Relaxed structures: Pnna BiNbO4(010) on F-43m BeSe(110)

2 cells of BiNbO4(010) on 3 of BeSe(110), with [001] along [001]; the film is strained by +3.5% and −3.7% in the plane and −0.5% along its normal. The learned potential PET-MAD placed the film on the substrate, for up to three pairs of terminations. DFT then relaxed up to 6 Å on each side of the interface, with the rest of the substrate held and the rest of the film rigid, and the same atoms of each slab alone.

The interface (30 Be, 16 Bi, 16 Nb, 64 O and 30 Se atoms), relaxed in r2SCAN+rVV10:
156
Lattice="0 5.1555 0 -10.9365 0 0 0 0 56" pbc="T T F"
Se -10.934 1.208 7.483
Se -7.289 1.208 7.483
Se -3.643 1.208 7.483
Be -9.112 2.209 8.031
Be -5.466 2.209 8.031
Be -1.821 2.209 8.031
Be -10.934 0.011 9.361
Be -7.288 0.011 9.361
Be -3.643 0.011 9.361
Se -9.112 3.871 9.424
Se -5.467 3.871 9.424
Se -1.821 3.871 9.424
Se -7.29 1.28 11.231
Se -3.645 1.28 11.231
Se 0.001 1.28 11.231
Be -9.112 2.573 11.252
Be -5.467 2.573 11.252
Be -1.821 2.573 11.252
Be -7.291 0 13.052
Be -3.646 0 13.052
Be 0 0 13.052
Se -9.114 3.867 13.052
Se -5.468 3.867 13.052
Se -1.823 3.867 13.052
Se -7.291 1.289 14.875
Se -3.646 1.289 14.875
Se 0 1.289 14.875
Be -9.114 2.578 14.875
Be -5.468 2.578 14.875
Be -1.823 2.578 14.875
Be -7.291 0 16.697
Be -3.646 0 16.697
Be 0 0 16.697
Se -9.114 3.867 16.697
Se -5.468 3.867 16.697
Se -1.823 3.867 16.697
Se -7.291 1.289 18.52
Se -3.646 1.289 18.52
Se 0 1.289 18.52
Be -9.114 2.578 18.52
Be -5.468 2.578 18.52
Be -1.823 2.578 18.52
Se -9.118 3.859 20.348
Se -5.469 3.862 20.337
Be -7.295 5.154 20.329
Be -3.642 5.152 20.324
Be -0.003 5.154 20.328
Se -1.822 3.855 20.353
Se -7.296 1.31 22.159
Se -3.643 1.298 22.158
Se -0.005 1.29 22.171
Be -9.12 2.597 22.22
Be -5.47 2.598 22.197
Be -1.823 2.593 22.237
Be -3.62 4.792 23.545
Be -0.026 4.787 23.574
Be -7.299 4.852 23.597
Se -5.474 3.822 24.048
Se -9.11 3.812 24.092
Se -1.83 3.766 24.13
Bi -10.149 1.431 26.595
Bi -4.665 1.436 26.614
O -8.21 0.592 27.024
O -2.745 0.562 27.059
O -10.79 4.664 27.145
O -5.33 4.689 27.177
O -6.24 2.209 28.116
O -0.776 2.204 28.118
O -9.209 2.558 28.211
O -3.732 2.567 28.229
Nb -7.683 1.164 28.751
Nb -2.212 1.162 28.764
Nb -10.499 3.899 28.871
Nb -5.028 3.904 28.887
O -9.327 0.012 29.505
O -3.858 0.013 29.534
O -6.681 4.858 29.507
O -1.206 4.852 29.503
O -2.527 2.046 30.548
O -7.997 2.051 30.532
O -10.742 2.945 30.634
O -5.278 2.947 30.64
Bi -7.141 3.624 31.748
Bi -1.672 3.624 31.748
Bi -9.889 1.33 31.753
Bi -4.421 1.33 31.753
O -6.265 2.045 32.906
O -0.797 2.045 32.906
O -8.989 2.9 32.915
O -3.521 2.9 32.915
O -7.811 5.046 33.975
O -2.343 5.046 33.975
O -10.55 5.064 33.951
O -5.081 5.064 33.951
Nb -9.41 3.782 34.647
Nb -3.942 3.782 34.647
Nb -6.676 1.204 34.659
Nb -1.208 1.204 34.659
O -10.548 2.471 35.332
O -5.08 2.471 35.332
O -7.815 2.484 35.358
O -2.347 2.484 35.358
O -6.258 0.324 36.393
O -0.789 0.324 36.393
O -8.999 4.623 36.4
O -3.531 4.623 36.4
Bi -9.876 1.048 37.556
Bi -4.408 1.048 37.556
Bi -7.154 3.905 37.552
Bi -1.686 3.905 37.552
O -8.024 0.339 38.703
O -2.556 0.339 38.703
O -10.769 4.626 38.712
O -5.301 4.626 38.712
O -9.216 2.469 39.76
O -6.488 2.49 39.785
O -3.748 2.469 39.76
O -1.02 2.49 39.785
Nb -7.624 1.171 40.463
Nb -2.155 1.171 40.463
Nb -10.358 3.75 40.451
Nb -4.89 3.75 40.451
O -9.222 5.068 41.128
O -3.754 5.068 41.128
O -6.482 5.049 41.158
O -1.014 5.049 41.158
O -8.032 2.046 42.205
O -2.564 2.046 42.205
O -10.76 2.917 42.212
O -5.292 2.917 42.212
Bi -9.889 1.33 43.364
Bi -4.421 1.33 43.364
Bi -7.141 3.624 43.36
Bi -1.672 3.624 43.36
O -6.274 2.02 44.483
O -0.806 2.02 44.483
O -9.026 2.904 44.567
O -3.558 2.904 44.567
O -10.364 0.093 45.596
O -4.896 0.093 45.596
O -7.708 4.954 45.555
O -2.24 4.954 45.555
Nb -6.558 1.059 46.235
Nb -1.09 1.059 46.235
Nb -9.372 3.794 46.343
Nb -3.904 3.794 46.343
O -7.824 2.386 46.899
O -2.356 2.386 46.899
O -10.781 2.742 46.996
O -5.313 2.742 46.996
O -6.238 0.258 47.939
O -0.77 0.258 47.939
O -8.808 4.4 48.035
O -3.34 4.4 48.035
Bi -6.913 3.533 48.52
Bi -1.445 3.533 48.52

The strained slab of Pnna BiNbO4(010) alone (16 Bi, 16 Nb and 64 O atoms), relaxed in r2SCAN+rVV10:
96
Lattice="0 5.1555 0 -10.9365 0 0 0 0 35.84" pbc="T T F"
Bi -9.637 1.252 6.926
Bi -4.169 1.251 6.926
O -7.737 0.636 7.453
O -2.268 0.636 7.453
O -10.322 4.584 7.565
O -4.853 4.584 7.565
O -6.424 2.677 8.748
O -0.956 2.677 8.748
O -9.323 2.183 8.773
O -3.855 2.183 8.773
Nb -7.413 1.254 9.274
Nb -1.944 1.254 9.274
Nb -10.236 3.881 9.366
Nb -4.768 3.881 9.366
O -6.037 0.129 9.997
O -0.569 0.129 9.997
O -8.747 4.776 9.967
O -3.279 4.776 9.967
O -7.969 1.996 11.038
O -2.501 1.996 11.038
O -10.685 3.013 11.125
O -5.217 3.013 11.125
Bi -9.886 1.336 12.18
Bi -4.418 1.336 12.18
Bi -7.138 3.63 12.176
Bi -1.67 3.63 12.176
O -6.263 2.051 13.334
O -0.794 2.051 13.334
O -8.987 2.906 13.343
O -3.519 2.906 13.343
O -10.547 5.07 14.379
O -7.809 5.052 14.403
O -5.079 5.07 14.379
O -2.341 5.052 14.403
Nb -6.674 1.21 15.087
Nb -1.206 1.21 15.087
Nb -9.407 3.788 15.075
Nb -3.939 3.788 15.075
O -10.545 2.477 15.76
O -7.813 2.49 15.785
O -5.077 2.477 15.76
O -2.345 2.49 15.785
O -6.255 0.33 16.821
O -0.787 0.33 16.821
O -8.996 4.629 16.828
O -3.528 4.629 16.828
Bi -9.874 1.054 17.984
Bi -4.406 1.054 17.984
Bi -7.152 3.911 17.98
Bi -1.684 3.911 17.98
O -8.022 0.345 19.131
O -2.553 0.345 19.131
O -10.767 4.632 19.14
O -5.298 4.632 19.14
O -9.213 2.475 20.188
O -6.485 2.496 20.213
O -3.745 2.475 20.188
O -1.017 2.496 20.213
Nb -7.621 1.177 20.891
Nb -2.153 1.177 20.891
Nb -10.355 3.756 20.879
Nb -4.887 3.756 20.879
O -9.22 5.074 21.556
O -6.48 5.055 21.585
O -3.752 5.074 21.556
O -1.011 5.055 21.585
O -8.03 2.051 22.633
O -2.561 2.051 22.633
O -10.757 2.923 22.64
O -5.289 2.923 22.64
Bi -9.886 1.336 23.792
Bi -4.418 1.336 23.792
Bi -7.138 3.63 23.788
Bi -1.67 3.63 23.788
O -6.272 2.026 24.911
O -0.803 2.026 24.911
O -9.024 2.91 24.995
O -3.555 2.91 24.995
O -10.361 0.099 26.024
O -4.893 0.099 26.024
O -7.706 4.96 25.983
O -2.238 4.96 25.983
Nb -6.556 1.065 26.663
Nb -1.088 1.065 26.663
Nb -9.37 3.8 26.771
Nb -3.901 3.8 26.771
O -7.822 2.392 27.327
O -2.353 2.392 27.327
O -10.779 2.748 27.424
O -5.311 2.748 27.424
O -6.236 0.264 28.367
O -0.768 0.264 28.367
O -8.806 4.406 28.463
O -3.337 4.406 28.463
Bi -6.911 3.539 28.948
Bi -1.443 3.539 28.948
